Relaxed structures: amorphous SiO2/HfO2 with an oxide layer of 50% Be and 50% W

Each slab has the added oxide between SiO2 below and HfO2 above. Learned potentials melted, quenched and relaxed it. DFT then relaxed only its middle, for up to 12 steps.

A slab (Be4Hf24O112Si24W4), relaxed in r2SCAN:
168
Lattice="10.5 0 0 0 10.5 0 0 0 29" pbc="T T F"
O 0.84 8.941 5.049
O 9.098 7.178 5.292
O 3.725 9.862 5.313
O 5.346 7.885 5.368
O 6.382 10.398 5.503
O 1.665 0.791 5.616
O 8.989 4.465 5.554
O 8.192 1.866 5.709
O 4.191 5.452 5.745
O 2.261 3.598 5.781
O 6.791 5.821 5.769
Si 9.937 8.491 5.828
Si 2.143 9.735 5.754
Si 5.168 9.394 5.936
O 8.937 9.77 5.918
Si 8.383 5.905 6.038
Si 7.77 0.373 6.217
Si 5.375 6.476 6.167
Si 1.586 2.216 6.378
Si 9.028 3.075 6.406
O 0.037 2.566 6.584
Si 2.922 4.879 6.572
O 1.899 6.135 6.811
O 2.336 8.826 7.115
O 10.449 7.977 7.283
Si 1.474 7.513 7.591
O 5.347 9.317 7.565
O 8.534 5.994 7.664
O 7.542 0.557 7.813
O 2.355 1.893 7.765
O 5.153 6.781 7.764
O 8.458 3.424 7.904
O 3.437 4.273 8.003
Si 5.214 8.133 8.679
Si 2.932 2.97 8.818
Si 8.52 4.809 8.774
O 1.437 7.209 9.191
O 4.475 2.614 9.306
Si 7.134 10.422 9.312
O 6.509 8.827 9.487
O 7.152 5.033 9.567
O 3.931 8.151 9.605
O 9.801 4.737 9.733
O 6.201 0.973 10.167
O 2.135 2.53 10.19
O 8.49 10.339 10.178
Si 5.299 2.252 10.636
Si 0.91 7.497 10.713
O 10.183 8.528 10.689
O 3.011 10.373 10.753
Si 3.521 8.852 11.009
Si 6.933 4.915 11.156
Si 2.667 1.389 11.281
O 6.133 3.499 11.33
Si 9.963 4.876 11.361
Si 9.023 9.416 11.401
O 0.346 6.23 11.527
O 6.117 6.289 11.542
O 2.224 8.04 11.543
O 4.157 1.886 11.773
O 8.386 4.962 11.895
O 7.715 8.503 11.916
O 4.894 8.677 11.908
O 0.248 3.725 12.057
Si 6.275 7.808 12.109
O 1.502 1.315 12.417
O 9.645 10.219 12.618
Be 0.828 2.7 12.95
Be 0.259 0.528 13.262
O 6.218 7.533 13.748
O 10.267 2.024 13.992
O 2.079 3.258 14.079
O 1.028 10.034 14.61
O 8.268 0.078 15.311
Si 9.94 2.901 15.294
O 9.77 4.535 15.361
W 6.075 7.173 15.505
O 4.089 4.171 15.593
O 3.395 9.309 15.62
W 2.63 3.141 15.704
O 6.644 5.372 15.684
O 4.405 6.71 15.653
O 8.159 7.405 15.75
Be 7.572 1.426 15.814
O 3.328 1.512 15.947
O 8.497 2.607 16.007
W 1.651 9.146 15.975
O 1.618 7.27 16.088
O 6.194 9.007 16.075
O 6.161 1.336 16.259
O 0.74 2.555 16.324
W 8.43 9.12 16.313
Hf 4.795 0.067 16.511
O 10.171 8.947 16.517
Hf 8.407 4.817 16.798
O 1.716 4.649 16.856
Hf 4.975 5.043 17.235
Si 1.833 6.209 17.335
Be 0.703 3.525 17.634
O 6.072 6.841 17.603
O 1.705 9.949 17.644
O 6.736 4.022 17.815
O 3.34 6.357 17.96
O 8.053 9.476 18.031
O 3.959 3.47 18.087
O 9.723 3.858 18.095
O 8.55 6.286 18.424
O 4.453 10.246 18.39
O 0.863 6.522 18.558
O 1.34 2.883 18.954
O 5.171 5.348 19.546
Hf 6.728 6.72 19.473
Hf 1.436 10 19.644
O 8.116 2.345 19.741
Hf 6.491 3.345 19.662
Hf 3.163 2.981 19.8
O 10.329 0.772 19.881
Hf 10.001 3.037 19.94
Hf 9.874 6.593 19.904
O 10.409 8.666 19.886
Hf 8.768 9.953 19.879
Hf 3.61 6.669 19.989
O 6.943 0.156 20.132
O 5.045 1.955 20.08
O 5.215 8.063 20.093
Hf 5.038 10.304 20.225
O 2.515 8.381 20.433
O 2.577 1.018 20.458
O 2.726 4.85 20.505
O 7.464 4.948 20.506
O 7.977 8.054 20.46
O 10.373 4.838 20.591
O 3.792 3.024 22.112
O 9.041 3.035 22.104
O 3.794 6.529 22.111
O 9.044 6.521 22.104
O 3.79 10.026 22.112
O 9.039 10.023 22.103
O 1.267 3.028 22.298
O 6.514 3.028 22.299
O 1.27 6.529 22.303
O 6.517 6.526 22.297
O 1.264 10.028 22.298
O 6.513 10.028 22.299
Hf 2.384 1.277 22.594
Hf 7.63 1.278 22.587
Hf 2.386 4.777 22.594
Hf 7.638 4.777 22.589
Hf 2.386 8.278 22.596
Hf 7.633 8.277 22.586
Hf 5.052 3.026 23.694
Hf 10.299 3.027 23.688
Hf 5.054 6.525 23.692
Hf 10.299 6.525 23.69
Hf 5.049 10.025 23.695
Hf 10.297 10.025 23.687
O 0.947 1.277 24.116
O 3.758 1.276 24.066
O 6.2 1.277 24.119
O 9.007 1.278 24.052
O 0.952 4.775 24.118
O 3.763 4.779 24.064
O 6.205 4.776 24.117
O 9.01 4.779 24.065
O 0.949 8.278 24.119
O 3.76 8.279 24.068
O 6.203 8.276 24.115
O 9.008 8.274 24.056

A slab (Be4Hf24O112Si24W4), relaxed in r2SCAN:
168
Lattice="10.5 0 0 0 10.5 0 0 0 29" pbc="T T F"
O 9.739 0.756 5.071
O 1.187 9.284 5.201
O 9.006 8.667 5.399
O 8.738 3.546 5.498
O 8.251 6.157 5.483
Si 10.173 9.781 5.657
O 3.973 8.956 5.8
O 6.047 0.08 5.916
O 2.245 6.961 5.858
Si 9.345 2.083 5.982
O 5.645 2.652 6.008
O 3.972 4.904 6.007
O 6.487 8.022 6.069
Si 2.411 8.58 6.073
Si 8.047 7.609 6.196
Si 8.325 4.835 6.42
O 3.032 2.526 6.526
Si 5.438 9.182 6.476
O 0.265 2.458 6.648
Si 4.377 3.445 6.639
Si 6.451 1.424 6.72
O 8.058 1.578 6.842
Si 2.793 5.747 6.786
Si 1.647 2.975 7.28
O 1.712 4.614 7.258
O 6.914 4.845 7.267
O 10.213 9.863 7.278
O 9.506 5.06 7.532
O 2.159 9.079 7.609
O 8.411 7.379 7.805
O 3.34 6.514 8.099
O 5.422 9.258 8.119
O 4.755 3.789 8.2
O 0.404 7.352 8.202
Si 0.667 8.96 8.222
O 5.941 1.275 8.253
Si 9.608 6.411 8.431
Si 6.05 4.673 8.648
O 1.731 2.239 8.71
Si 5.945 10.419 9.149
O 5.38 5.942 9.489
Si 3.806 6.433 9.624
O 7.004 3.872 9.687
O 0.407 9.425 9.691
O 7.467 10.159 9.707
O 0.023 3.524 10.005
O 9.599 6.015 10.006
Si 1.242 2.468 10.211
O 2.774 5.357 10.27
O 5.008 0.111 10.463
O 3.478 7.756 10.521
Si 9.955 4.718 10.904
O 0.746 1.165 10.952
Si 0.422 10.117 11.117
Si 7.92 0.165 11.203
O 7.743 1.797 11.203
O 2.357 3.044 11.236
Si 7.314 3.369 11.212
Si 2.446 4.598 11.634
O 8.631 4.243 11.678
O 9.385 10.111 11.655
Si 2.959 8.409 11.946
O 1.644 9.384 11.874
O 0.756 4.978 11.987
O 5.996 3.728 12.082
Si 5.253 10.356 12.08
O 6.851 9.983 12.221
O 4.251 9.172 12.516
O 3.631 4.88 12.682
O 5.013 1.086 13.053
O 2.511 7.327 13.057
Si 5.105 4.395 13.285
Be 0.366 4.722 13.601
O 6.002 5.537 13.985
O 7.708 2.476 14.094
O 1.209 3.522 14.256
O 9.317 4.664 14.304
O 4.636 3.295 14.393
O 0.862 5.979 14.431
Hf 6.045 1.724 14.675
Be 8.855 3.197 14.721
W 2.247 7.129 14.956
O 6.581 7.73 14.982
O 8.981 7.864 14.99
Hf 2.678 2.432 15.246
Hf 7.993 6.101 15.201
Be 5.518 6.536 15.233
O 3.973 6.857 15.288
O 6.438 10.305 15.34
O 1.778 8.733 15.455
O 1.771 0.819 15.609
W 7.754 9.062 15.747
O 9.015 10.414 16.026
O 9.556 2.907 16.104
Hf 0.46 4.5 16.076
O 4.518 1.584 16.24
Be 1.355 10.062 16.341
O 6.378 5.862 16.496
O 1.772 6.227 16.593
O 6.92 2.086 16.683
O 2.117 3.519 16.694
O 9.298 5.793 16.753
Hf 8.811 1.461 17.306
O 7.573 8.53 17.412
W 5.561 1.068 17.703
O 0.763 9.77 17.715
O 4.562 10.091 17.993
O 0.383 4.557 18.224
O 7.233 0.346 18.336
O 3.988 5.171 18.325
O 7.699 4.611 18.395
Hf 5.949 5.838 18.557
Hf 2.043 6.015 18.563
W 9.139 5.641 18.728
O 9.832 1.943 18.9
O 5.119 2.213 18.955
O 0.157 7.008 18.98
O 2.619 7.774 19.107
O 5.556 7.679 19.223
O 8.027 6.949 19.335
Hf 0.675 8.987 19.456
O 2.366 2.384 19.577
Hf 7.404 9 19.589
Hf 4.058 9.053 19.748
Hf 0.602 3.135 19.793
Hf 3.903 3.659 19.799
O 9.272 9.612 20.027
O 9.55 4.719 20.243
O 2.19 4.838 20.23
O 5.637 4.768 20.222
O 2.301 9.998 20.24
O 5.808 10.004 20.303
O 0.509 3.507 21.873
O 4.034 3.508 21.875
O 7.522 3.505 21.879
O 0.524 8.758 21.871
O 4.044 8.759 21.869
O 7.534 8.757 21.874
O 0.525 0.785 22.064
O 4.029 0.787 22.062
O 7.528 0.787 22.071
O 0.526 6.033 22.071
O 4.032 6.034 22.072
O 7.528 6.036 22.077
Hf 2.278 10.176 22.349
Hf 2.277 4.927 22.356
Hf 5.78 4.921 22.365
Hf 9.274 4.921 22.362
Hf 5.78 10.172 22.352
Hf 9.276 10.171 22.355
Hf 0.521 2.259 23.456
Hf 4.026 2.257 23.457
Hf 7.524 2.258 23.464
Hf 0.53 7.51 23.457
Hf 4.035 7.513 23.456
Hf 7.532 7.512 23.463
O 2.268 3.557 23.823
O 5.774 3.555 23.841
O 9.267 3.555 23.84
O 2.285 8.81 23.82
O 5.785 8.809 23.832
O 9.281 8.808 23.834
O 2.275 1.117 23.874
O 5.771 1.112 23.88
O 9.277 1.112 23.882
O 2.281 6.371 23.88
O 5.779 6.367 23.888
O 9.283 6.365 23.886

A slab (Be4Hf24O112Si24W4), relaxed in r2SCAN:
168
Lattice="10.5 0 0 0 10.5 0 0 0 29" pbc="T T F"
O 8.508 2.124 5.332
O 8 7.351 5.343
O 0.157 7.94 5.3
O 2.84 7.321 5.382
O 0.565 1.267 5.486
O 5.411 6.386 5.547
O 2.162 9.77 5.496
O 5.884 2.443 5.572
O 3.276 1.653 5.703
O 7.429 4.682 5.7
O 9.048 9.944 5.698
Si 1.643 8.293 5.879
Si 9.2 8.319 5.949
Si 9.534 1 5.965
Si 7.337 3.072 6.005
Si 6.974 6.236 6.019
Si 1.981 0.748 6.112
Si 3.934 6.487 6.241
Si 4.66 1.943 6.521
O 3.195 5.057 6.466
O 4.979 0.571 7.337
O 1.437 8.235 7.476
O 9.583 1.3 7.568
O 7.467 2.858 7.614
O 4.41 3.12 7.611
O 7.012 6.582 7.62
O 9.196 7.953 7.552
O 4.149 7.168 7.683
O 1.915 0.639 7.757
Si 3.121 4.091 7.754
O 1.792 3.168 7.886
O 7.395 0.229 8.184
Si 8.22 1.629 8.372
Si 5.835 0.018 8.59
Si 8.152 7.243 8.58
Si 1.863 1.843 8.849
Si 1.406 7.96 9.049
O 5.283 9.069 9.043
O 3.225 4.906 9.124
O 0.854 6.454 9.226
Si 4.343 7.729 9.17
O 8.806 6.104 9.497
O 2.883 8.207 9.671
O 7.688 8.361 9.684
O 5.771 1.086 9.843
O 0.562 1.67 9.763
O 3.094 1.86 9.891
O 8.521 2.047 9.905
O 10.271 4.089 9.896
O 0.479 8.987 9.915
Si 10.243 5.688 10.142
O 4.833 6.543 10.198
Si 9.954 2.626 10.43
Si 3.755 5.309 10.605
O 4.247 3.83 11.224
Si 7.742 8.794 11.233
Si 5.947 0.853 11.412
Si 3.487 2.399 11.371
Si 0.262 9.367 11.463
O 2.65 5.88 11.566
O 6.569 9.872 11.619
O 10.472 6.021 11.676
O 9.152 9.44 11.681
O 0.93 0.217 11.997
O 4.488 1.245 12.04
O 10.068 2.463 12.039
O 7.494 7.468 12.146
Be 1.368 6.305 12.213
O 6.83 1.867 12.432
O 2.204 2.454 12.352
O 0.998 8.264 12.418
Si 0.827 1.667 12.708
O 5.607 5.568 12.83
W 6.821 6.469 13.546
O 8.461 5.42 13.642
O 3.268 9.02 13.632
Si 1.84 8.317 13.824
O 1.871 6.649 13.901
W 6.187 1.807 14.193
O 0.562 1.444 14.283
O 6.099 7.861 14.431
O 6.091 0.098 14.563
O 4.619 2.421 14.746
O 2.049 4.116 14.778
O 1.045 8.88 15.115
Hf 4.605 9.096 15.122
O 7.353 2.522 15.307
O 9.99 3.781 15.29
O 4.483 5.116 15.324
W 2.765 5.59 15.285
W 8.864 5.136 15.448
O 6.952 5.578 15.397
O 3.614 7.521 15.713
O 3.207 0.167 15.828
O 9.718 6.646 15.819
Hf 0.235 1.966 16.136
Be 1.812 9.85 16.106
Be 5.691 5.298 16.352
Hf 3.792 1.853 16.658
O 0.826 0.19 16.974
O 1.882 2.768 17.023
O 2.245 5.832 16.991
O 8.342 4.466 17.16
O 4.985 9.133 17.189
O 5.573 1.253 17.297
O 9.111 1.778 17.347
O 5.574 3.899 17.267
Hf 10.402 8.139 17.264
O 8.93 9.375 17.409
O 5.609 6.532 17.489
O 1.935 8.625 17.529
Hf 7.174 2.521 17.68
Hf 3.678 7.525 17.815
O 9.926 6.648 18.418
O 3.236 1.131 18.532
Be 6.641 7.312 18.548
Hf 9.241 0.217 18.849
Hf 5.527 10.203 18.83
O 7.308 0.857 19
Hf 1.821 2.91 19.043
Hf 5.301 5 19.026
Hf 8.915 5.138 19.04
Hf 1.898 10.138 18.96
O 6.756 8.694 19.248
O 0.577 1.244 19.289
O 7.163 6.118 19.314
O 3.838 6.276 19.286
O 0.122 9.122 19.346
O 3.69 3.576 19.433
O 7.209 3.563 19.399
O 0.099 3.856 19.386
O 3.701 9.066 19.409
O 1.917 4.888 21.083
O 5.414 4.895 21.081
O 8.916 4.889 21.078
O 1.918 10.137 21.082
O 5.415 10.144 21.078
O 8.912 10.14 21.079
O 1.915 2.36 21.275
O 5.415 2.367 21.273
O 8.916 2.362 21.275
O 1.915 7.609 21.276
O 5.415 7.617 21.279
O 8.915 7.612 21.27
Hf 0.166 3.476 21.564
Hf 3.664 3.48 21.564
Hf 7.166 3.481 21.561
Hf 0.166 8.726 21.561
Hf 3.664 8.729 21.566
Hf 7.166 8.731 21.562
Hf 1.914 0.89 22.666
Hf 5.415 0.894 22.663
Hf 8.914 0.891 22.664
Hf 1.914 6.14 22.668
Hf 5.414 6.143 22.667
Hf 8.915 6.142 22.662
O 0.165 4.846 23.035
O 3.666 4.848 23.039
O 7.165 4.848 23.035
O 0.163 10.096 23.033
O 3.666 10.098 23.039
O 7.165 10.099 23.037
O 0.165 2.038 23.093
O 3.664 2.039 23.09
O 7.164 2.041 23.088
O 0.162 7.289 23.09
O 3.663 7.289 23.094
O 7.168 7.291 23.089

A slab (Be4Hf24O112Si24W4), relaxed in r2SCAN:
168
Lattice="10.5 0 0 0 10.5 0 0 0 29" pbc="T T F"
O 2.934 7.616 5.003
O 2.021 5.082 5.156
O 2.283 10.496 5.371
O 10.009 3.853 5.522
O 4.697 5.555 5.561
Si 3.159 6.142 5.687
O 1.854 2.555 5.776
O 7.084 4.106 5.777
Si 2.674 8.983 5.885
Si 1.091 3.98 5.955
O 6.705 0.15 6.135
O 4.266 1.364 6.342
O 9.384 10.019 6.331
Si 2.622 1.268 6.355
Si 8.585 3.684 6.368
Si 6.032 5.204 6.451
O 4.204 9.258 6.462
Si 5.177 0.056 6.742
O 8.49 2.088 6.712
O 6.965 6.523 6.704
O 1.292 8.655 6.716
Si 8.154 0.487 6.862
O 9.471 7.399 6.935
Si 10.236 8.835 7.127
O 2.877 6.383 7.274
O 1.141 4.42 7.521
O 8.774 4.814 7.548
Si 8.352 6.4 7.567
O 2.164 1.002 7.914
O 5.543 4.683 7.925
Si 2.068 5.465 8.337
O 5.476 10.496 8.304
O 8.065 0.122 8.441
O 10.206 9.215 8.708
O 8.043 6.787 9.081
O 3.227 4.66 9.188
O 1.098 6.423 9.179
Si 4.848 4.843 9.348
Si 2.328 1.194 9.52
Si 9.043 10.032 9.584
Si 5.185 0.439 9.818
O 3.898 1.414 9.824
O 1.548 2.553 9.916
O 5.016 6.294 10.052
O 5.705 3.782 10.233
O 6.413 1.273 10.426
O 1.906 10.364 10.393
O 9.473 0.78 10.545
O 8.304 8.94 10.533
Si 8.293 7.309 10.58
Si 0.78 6.521 10.766
O 4.956 9.713 10.842
O 9.731 6.788 11.092
Si 6.413 2.685 11.199
Si 1.439 3.436 11.293
O 1.177 5.036 11.285
O 1.653 7.793 11.295
O 7.998 2.864 11.534
O 7.11 6.728 11.504
Si 5.515 6.466 11.592
Si 1.742 9.369 11.679
Si 9.277 1.87 11.758
O 0.146 2.711 11.955
O 2.909 3.29 11.965
O 4.933 5.188 12.399
O 4.866 7.684 12.388
Si 4.737 9.279 12.386
O 5.447 2.673 12.52
O 0.568 9.793 12.643
Si 4.254 3.765 12.733
O 3.092 9.517 12.689
O 9.092 1.087 13.197
Be 10.245 0.075 13.559
O 5.483 9.948 13.614
O 8.208 5.651 13.661
O 10.475 4.281 14.098
O 7.696 8.338 14.11
O 3.691 3.896 14.242
Be 2.792 9.32 14.316
Be 8.881 1.35 14.812
W 8.295 6.781 14.918
O 2.465 8.021 14.96
O 2.655 0.153 15.118
O 10.381 0.375 15.099
O 10.061 7.351 15.087
Hf 6.664 9.579 15.288
O 7.563 0.854 15.496
O 9.302 2.502 15.816
O 1.55 2.663 15.757
W 10.418 3.979 15.767
O 6.786 6.504 15.931
W 3.154 3.748 15.986
O 1.58 5.143 15.99
Hf 1.237 7.171 16.168
W 1.304 0.399 16.295
O 4.267 2.403 16.311
O 9.152 5.272 16.26
O 5.162 8.666 16.358
O 4.135 5.201 16.543
Be 5.72 7.237 16.696
O 8.012 8.973 16.731
O 0.961 9.258 16.876
Hf 7.978 1.599 17.47
O 3.237 0.173 17.767
O 0.926 1.276 17.833
O 0.131 4.008 17.903
O 2.544 7.159 17.894
O 6.135 1.231 17.997
O 8.01 3.438 18.001
O 2.831 3.588 18.037
O 10.403 7.005 17.984
Hf 3.902 8.841 18.081
O 5.231 6.963 18.171
Hf 4.269 1.879 18.374
Hf 9.04 8.726 18.386
O 9.184 0.321 18.515
Hf 8.949 5.139 18.494
Hf 4.058 5.329 18.578
O 7.924 6.968 18.658
O 5.23 3.81 19.025
O 5.446 9.397 19.195
Hf 1.155 3.604 19.561
Hf 1.265 7.14 19.592
O 0.349 8.938 19.571
Hf 0.643 0.45 19.803
Hf 6.382 7.612 19.789
O 2.293 1.866 19.928
O 2.52 5.319 19.896
O 3.096 8.399 19.996
O 10.367 5.347 20.103
O 7.816 9.17 20.097
O 7.816 4.744 20.225
O 4.772 1.55 20.267
O 10.198 2.119 20.297
O 5.11 5.929 20.698
Hf 6.081 0.108 20.866
Hf 6.122 3.868 20.858
O 7.087 2.112 21.064
O 7.565 7.058 21.389
O 5.551 8.589 21.538
O 2.024 10.398 21.537
O 1.66 3.753 21.662
O 1.878 7.013 21.677
O 10.035 10.373 21.66
Hf 3.236 1.761 21.799
Hf 8.875 5.441 21.916
O 9.921 7.231 21.914
Hf 8.841 1.618 21.951
O 4.284 3.58 21.951
Hf 3.178 5.374 21.976
Hf 3.467 8.798 21.985
O 4.463 0.222 22.223
O 9.53 3.537 22.155
O 7.534 0.034 22.319
Hf 8.537 8.741 22.322
O 6.965 4.954 22.696
Hf 6.092 6.818 22.775
O 4.097 6.964 23.037
Hf 0.843 10.471 23.249
Hf 0.667 3.586 23.356
Hf 0.781 7.124 23.375
O 2.055 1.803 23.462
O 10.051 1.621 23.643
O 2.136 8.849 23.615
O 2.047 5.228 23.685
O 10.071 5.412 23.696
O 7.367 7.944 23.727
O 10.109 8.881 23.8

A slab (Be4Hf24O112Si24W4), relaxed in r2SCAN:
168
Lattice="10.5 0 0 0 10.5 0 0 0 29" pbc="T T F"
O 0.076 7.246 5.042
O 2.615 6.814 5.218
O 3.907 4.44 5.622
O 7.717 6.801 5.571
O 5.443 2.107 5.708
O 1.752 9.341 5.684
O 6.523 4.466 5.759
Si 1.427 7.761 5.793
O 3.986 0.092 5.868
O 5.176 6.732 5.86
Si 9.23 7.217 5.971
Si 3.738 6.014 6.05
O 6.92 10.473 6.054
Si 5.208 3.607 6.185
O 9.103 8.836 6.157
Si 6.545 5.991 6.327
Si 5.449 0.635 6.388
Si 2.524 10.424 6.615
O 1.488 1.186 6.841
Si 8.323 10.082 6.824
O 9.348 0.839 7.026
O 9.539 5.99 7.015
O 10.342 3.313 7.055
O 1.266 7.563 7.41
Si 0.108 1.765 7.536
O 3.376 6.123 7.635
O 5.057 3.62 7.802
Si 10.142 4.735 7.836
O 5.37 0.556 8.007
O 6.45 5.825 7.978
O 2.964 9.984 8.134
O 7.96 9.428 8.251
O 1.083 5.178 8.446
Si 2.001 6.512 8.406
Si 5.653 4.68 8.865
Si 4.172 0.146 9.013
O 0.28 1.756 9.088
O 9.231 4.779 9.168
O 9.177 7.516 9.64
O 3.332 1.425 9.682
O 6.787 3.805 9.726
Si 8.544 9.026 9.735
O 2.159 7.279 9.791
O 4.565 5.106 10.017
Si 9.348 5.996 10.24
O 4.709 9.829 10.28
O 9.613 10.164 10.255
Si 10.172 1.196 10.458
O 8.899 2.171 10.752
Si 7.369 2.746 10.816
O 6.357 1.516 10.877
O 7.388 8.88 10.901
O 0.253 5.948 11.029
Si 2.616 1.838 11.092
O 2.754 3.463 11.156
Si 1.566 6.849 11.233
O 8.245 5.597 11.312
O 1.04 1.354 11.354
Si 3.691 4.754 11.366
Hf 5.246 0.329 11.931
O 2.754 5.973 11.861
O 1.243 8.094 12.175
O 3.552 1.215 12.266
O 7.357 3.445 12.326
Si 7.057 8.325 12.394
O 6.655 6.77 12.605
O 4.668 4.68 12.663
O 5.581 8.944 12.77
W 7.486 5.152 12.99
O 8.353 8.618 13.309
O 6.653 0.602 13.605
Be 4.407 8.292 13.632
Si 1.603 8.406 13.739
O 3.084 9.007 13.794
O 8.947 5.462 13.899
Si 4.681 5.347 14.181
O 0.31 9.269 14.258
O 6.289 4.902 14.415
O 4.784 6.979 14.353
O 1.565 7.005 14.592
Si 9.27 8.933 14.637
O 3.516 4.886 15.171
Be 9.216 6.078 15.327
O 8.575 10.219 15.346
W 6.81 0.42 15.4
O 0.835 4.645 15.368
O 5.634 1.841 15.589
O 9.178 7.625 15.612
O 5.836 9.429 15.572
O 9.124 2.522 15.684
W 2.046 6.016 16.138
O 1.307 2.168 16.421
W 10.419 3.403 16.407
O 9.054 5.153 16.5
Hf 5.348 7.657 16.502
O 3.392 7.121 16.571
O 6.857 6.509 16.689
Be 7.594 5.17 17.246
O 0.722 6.799 17.179
O 7.066 0.778 17.346
Hf 5.65 2.331 17.548
O 6.991 3.764 17.654
O 2.226 4.994 17.749
O 1.708 9.7 17.82
Hf 2.108 1.099 17.947
Hf 8.887 7.307 17.861
O 10.404 3.549 18.201
O 4.121 0.696 18.341
O 5.025 8.308 18.252
O 8.089 9.009 18.262
O 4.182 3.447 18.381
O 8.032 5.757 18.754
Be 2.731 4.029 18.866
O 0.39 0.955 18.956
Hf 1.397 6.385 19.292
O 10.259 7.621 19.34
Hf 7.678 0.216 19.383
O 6.153 2.024 19.549
O 2.235 2.585 19.53
Hf 4.124 9.449 19.521
O 8.677 2.108 19.615
O 2.458 7.904 19.642
Hf 0.701 9.481 19.59
Hf 7.654 3.93 19.669
Hf 0.116 2.64 20.087
O 2.428 4.917 20.227
Hf 4.461 2.789 20.28
O 5.916 10.032 20.254
O 9.35 10.077 20.331
O 2.416 10.347 20.335
O 5.78 4.366 20.374
O 9.534 4.399 20.386
O 0.652 1.162 21.923
O 4.143 1.162 21.922
O 7.649 1.158 21.92
O 0.655 6.41 21.904
O 4.138 6.41 21.905
O 7.649 6.404 21.901
O 0.651 3.88 22.115
O 4.151 3.881 22.116
O 7.65 3.875 22.106
O 0.653 9.134 22.105
O 4.149 9.135 22.105
O 7.651 9.13 22.099
Hf 2.4 4.997 22.394
Hf 5.901 4.992 22.389
Hf 9.4 4.991 22.389
Hf 5.901 10.248 22.398
Hf 9.402 10.247 22.398
Hf 2.401 10.253 22.403
Hf 0.65 2.41 23.51
Hf 4.15 2.411 23.509
Hf 7.65 2.409 23.506
Hf 0.652 7.657 23.49
Hf 4.149 7.659 23.491
Hf 7.651 7.656 23.485
O 2.399 1.115 23.885
O 5.901 1.112 23.875
O 9.4 1.11 23.878
O 2.4 3.56 23.928
O 5.904 3.557 23.928
O 9.397 3.556 23.927
O 2.399 6.365 23.869
O 5.899 6.363 23.856
O 9.402 6.36 23.857
O 2.401 8.807 23.922
O 5.903 8.803 23.917
O 9.399 8.801 23.915
